Relaxed structures: ZrRhAl5

Biaxial strain was applied to ZrRhAl5 in the (100) plane. Positive strain is tensile. Indices refer to the conventional cell of the ordered crystal (P4/mmm). The atoms and the rest of the lattice relaxed, so that the only stress is the imposed one.

ZrRhAl5 (P4/mmm), relaxed in PBEsol (GPAW):
{"group": "P4/mmm", "cell": {"a": 4.167, "c": 6.747}, "sites": [["Al", "1c", 0.5, 0.5, 0], ["Al", "4i", 0, 0.5, 0.2968], ["Rh", "1b", 0, 0, 0.5], ["Zr", "1a", 0, 0, 0]]}

ZrRhAl5 (P4/mmm), relaxed in LDA (VASP):
{"group": "P4/mmm", "cell": {"a": 4.137, "c": 6.7}, "sites": [["Al", "1c", 0.5, 0.5, 0], ["Al", "4i", 0, 0.5, 0.2969], ["Rh", "1b", 0, 0, 0.5], ["Zr", "1a", 0, 0, 0]]}

ZrRhAl5 (P4/mmm), relaxed in vdW-DF3-opt2 (Quantum ESPRESSO):
{"group": "P4/mmm", "cell": {"a": 4.19, "c": 6.788}, "sites": [["Al", "1c", 0.5, 0.5, 0], ["Al", "4i", 0, 0.5, 0.2971], ["Rh", "1b", 0, 0, 0.5], ["Zr", "1a", 0, 0, 0]]}

ZrRhAl5 (P4/mmm), -0.8% biaxial strain in the (100) plane, relaxed in r2SCAN (VASP):
{"group": "Pmmm", "cell": {"a": 4.141, "b": 4.19, "c": 6.7}, "sites": [["Al", "1f", 0.5, 0.5, 0], ["Al", "2r", 0, 0.5, 0.2979], ["Al", "2s", 0.5, 0, 0.297], ["Rh", "1c", 0, 0, 0.5], ["Zr", "1a", 0, 0, 0]]}

ZrRhAl5 (P4/mmm), -0.8% biaxial strain in the (100) plane, relaxed in PBEsol (GPAW):
{"group": "Pmmm", "cell": {"a": 4.134, "b": 4.184, "c": 6.693}, "sites": [["Al", "1f", 0.5, 0.5, 0], ["Al", "2r", 0, 0.5, 0.2969], ["Al", "2s", 0.5, 0, 0.2958], ["Rh", "1c", 0, 0, 0.5], ["Zr", "1a", 0, 0, 0]]}

ZrRhAl5 (P4/mmm), -0.8% biaxial strain in the (100) plane, relaxed in LDA (VASP):
{"group": "Pmmm", "cell": {"a": 4.104, "b": 4.154, "c": 6.647}, "sites": [["Al", "1f", 0.5, 0.5, 0], ["Al", "2r", 0, 0.5, 0.297], ["Al", "2s", 0.5, 0, 0.2959], ["Rh", "1c", 0, 0, 0.5], ["Zr", "1a", 0, 0, 0]]}

ZrRhAl5 (P4/mmm), -0.8% biaxial strain in the (100) plane, relaxed in vdW-DF3-opt2 (Quantum ESPRESSO):
{"group": "Pmmm", "cell": {"a": 4.156, "b": 4.207, "c": 6.734}, "sites": [["Al", "1f", 0.5, 0.5, 0], ["Al", "2r", 0, 0.5, 0.2972], ["Al", "2s", 0.5, 0, 0.2962], ["Rh", "1c", 0, 0, 0.5], ["Zr", "1a", 0, 0, 0]]}

ZrRhAl5 (P4/mmm), -1.6% biaxial strain in the (100) plane, relaxed in r2SCAN (VASP):
{"group": "Pmmm", "cell": {"a": 4.107, "b": 4.206, "c": 6.646}, "sites": [["Al", "1f", 0.5, 0.5, 0], ["Al", "2r", 0, 0.5, 0.2979], ["Al", "2s", 0.5, 0, 0.296], ["Rh", "1c", 0, 0, 0.5], ["Zr", "1a", 0, 0, 0]]}

ZrRhAl5 (P4/mmm), -1.6% biaxial strain in the (100) plane, relaxed in PBEsol (GPAW):
{"group": "Pmmm", "cell": {"a": 4.101, "b": 4.202, "c": 6.639}, "sites": [["Al", "1f", 0.5, 0.5, 0], ["Al", "2r", 0, 0.5, 0.2969], ["Al", "2s", 0.5, 0, 0.2948], ["Rh", "1c", 0, 0, 0.5], ["Zr", "1a", 0, 0, 0]]}

ZrRhAl5 (P4/mmm), -1.6% biaxial strain in the (100) plane, relaxed in LDA (VASP):
{"group": "Pmmm", "cell": {"a": 4.071, "b": 4.172, "c": 6.594}, "sites": [["Al", "1f", 0.5, 0.5, 0], ["Al", "2r", 0, 0.5, 0.297], ["Al", "2s", 0.5, 0, 0.2949], ["Rh", "1c", 0, 0, 0.5], ["Zr", "1a", 0, 0, 0]]}

ZrRhAl5 (P4/mmm), -1.6% biaxial strain in the (100) plane, relaxed in vdW-DF3-opt2 (Quantum ESPRESSO):
{"group": "Pmmm", "cell": {"a": 4.123, "b": 4.225, "c": 6.679}, "sites": [["Al", "1f", 0.5, 0.5, 0], ["Al", "2r", 0, 0.5, 0.2972], ["Al", "2s", 0.5, 0, 0.2952], ["Rh", "1c", 0, 0, 0.5], ["Zr", "1a", 0, 0, 0]]}

ZrRhAl5 (P4/mmm), -2.4% biaxial strain in the (100) plane, relaxed in r2SCAN (VASP):
{"group": "Pmmm", "cell": {"a": 4.074, "b": 4.223, "c": 6.592}, "sites": [["Al", "1f", 0.5, 0.5, 0], ["Al", "2r", 0, 0.5, 0.2979], ["Al", "2s", 0.5, 0, 0.295], ["Rh", "1c", 0, 0, 0.5], ["Zr", "1a", 0, 0, 0]]}

ZrRhAl5 (P4/mmm), -2.4% biaxial strain in the (100) plane, relaxed in PBEsol (GPAW):
{"group": "Pmmm", "cell": {"a": 4.067, "b": 4.221, "c": 6.585}, "sites": [["Al", "1f", 0.5, 0.5, 0], ["Al", "2r", 0, 0.5, 0.297], ["Al", "2s", 0.5, 0, 0.2938], ["Rh", "1c", 0, 0, 0.5], ["Zr", "1a", 0, 0, 0]]}

ZrRhAl5 (P4/mmm), -2.4% biaxial strain in the (100) plane, relaxed in LDA (VASP):
{"group": "Pmmm", "cell": {"a": 4.038, "b": 4.191, "c": 6.54}, "sites": [["Al", "1f", 0.5, 0.5, 0], ["Al", "2r", 0, 0.5, 0.2971], ["Al", "2s", 0.5, 0, 0.2938], ["Rh", "1c", 0, 0, 0.5], ["Zr", "1a", 0, 0, 0]]}

ZrRhAl5 (P4/mmm), -2.4% biaxial strain in the (100) plane, relaxed in vdW-DF3-opt2 (Quantum ESPRESSO):
{"group": "Pmmm", "cell": {"a": 4.089, "b": 4.244, "c": 6.625}, "sites": [["Al", "1f", 0.5, 0.5, 0], ["Al", "2r", 0, 0.5, 0.2973], ["Al", "2s", 0.5, 0, 0.2941], ["Rh", "1c", 0, 0, 0.5], ["Zr", "1a", 0, 0, 0]]}

ZrRhAl5 (P4/mmm), -2.4% biaxial strain in the (100) plane, other dimensions held, relaxed in r2SCAN (VASP):
{"group": "Pmmm", "cell": {"a": 4.074, "b": 4.174, "c": 6.592}, "sites": [["Al", "1f", 0.5, 0.5, 0], ["Al", "2r", 0, 0.5, 0.2973], ["Al", "2s", 0.5, 0, 0.2953], ["Rh", "1c", 0, 0, 0.5], ["Zr", "1a", 0, 0, 0]]}

ZrRhAl5 (P4/mmm), -2.4% biaxial strain in the (100) plane, other dimensions held, relaxed in PBEsol (GPAW):
{"group": "Pmmm", "cell": {"a": 4.067, "b": 4.167, "c": 6.585}, "sites": [["Al", "1f", 0.5, 0.5, 0], ["Al", "2r", 0, 0.5, 0.2963], ["Al", "2s", 0.5, 0, 0.2941], ["Rh", "1c", 0, 0, 0.5], ["Zr", "1a", 0, 0, 0]]}

ZrRhAl5 (P4/mmm), -2.4% biaxial strain in the (100) plane, other dimensions held, relaxed in vdW-DF3-opt2 (Quantum ESPRESSO):
{"group": "Pmmm", "cell": {"a": 4.089, "b": 4.19, "c": 6.625}, "sites": [["Al", "1f", 0.5, 0.5, 0], ["Al", "2r", 0, 0.5, 0.2966], ["Al", "2s", 0.5, 0, 0.2944], ["Rh", "1c", 0, 0, 0.5], ["Zr", "1a", 0, 0, 0]]}
